Relaxed surfaces of Hf4S8In (R3m)

Miller indices refer to the conventional cell with roughly a = 7.2 Å, c = 23.2 Å. A slab's termination, or an adsorbate's site, needn't be the most stable one. Unless it was free, the lattice is the bulk crystal's, which may come from another functional.

A (0001) slab (8 Hf, 2 In and 16 S atoms), relaxed in r2SCAN with the first 9 atoms held:
26
Lattice="7.2418 0 0 -3.6209 6.2716 0 0 0 28.1375" pbc="T T F"
In 0 0 12.875
S 0 2.071 15.262
S 3.621 2.091 15.317
S -1.827 5.236 15.262
S 1.827 5.236 15.262
Hf 0 4.181 16.677
Hf 1.808 1.044 16.763
Hf 5.434 1.044 16.763
Hf 3.621 4.184 16.763
S 1.825 1.054 7.538
S 5.416 1.054 7.538
S 3.621 4.164 7.538
S 0 4.181 7.579
Hf 0 0 8.913
Hf 3.621 0.009 9.004
Hf 1.818 3.131 9.004
Hf 5.424 3.131 9.004
S 0 2.071 10.457
S 3.621 2.091 10.473
S -1.828 5.236 10.457
S 1.828 5.236 10.457
S 0 0 18.226
S -1.788 3.149 18.236
S 1.788 3.149 18.236
S 0 6.246 18.236
In 0 4.181 20.25

A (0001) slab (16 Hf, 4 In and 32 S atoms), relaxed in r2SCAN with the first 18 atoms held:
52
Lattice="7.2418 0 0 0 12.5433 0 0 0 30.5247" pbc="T T F"
S 0 0 12.84
S 1.789 3.148 12.831
S 5.453 3.148 12.831
S 0 6.246 12.831
S 3.621 6.272 12.84
S 1.832 9.42 12.831
S 5.409 9.42 12.831
S 3.621 12.518 12.831
In 0 4.181 15.262
In 3.621 10.453 15.262
S 1.793 3.146 17.649
S 5.448 3.146 17.649
S 0 6.252 17.649
S 1.827 9.417 17.649
S 5.414 9.417 17.649
S 3.621 12.524 17.649
S 0 0 17.704
S 3.621 6.272 17.704
In 0 12.539 7.881
S 0 2.062 9.885
S 3.621 2.078 9.943
S 1.823 5.228 9.894
S 5.419 5.228 9.894
S 3.621 8.348 9.89
S 0 8.369 9.939
S 1.792 11.509 9.882
S 5.45 11.509 9.882
Hf 0 4.213 11.299
Hf 3.621 10.42 11.31
Hf 1.817 1.052 11.412
Hf 5.425 1.052 11.412
Hf 3.621 4.195 11.37
Hf 1.822 7.307 11.364
Hf 5.42 7.307 11.364
Hf 0 10.443 11.403
Hf 3.621 2.09 19.026
Hf 0 2.106 19.14
Hf 0 8.364 19.124
Hf 1.806 11.48 19.144
Hf 5.436 11.48 19.144
Hf 1.798 5.242 19.151
Hf 5.444 5.242 19.151
Hf 3.621 8.356 19.157
S 1.838 1.065 20.598
S 5.404 1.065 20.598
S 3.621 4.149 20.599
S 0 4.179 20.604
S 1.796 7.326 20.589
S 5.446 7.326 20.589
S 0 10.443 20.586
S 3.621 10.461 20.594
In 3.621 2.091 22.653
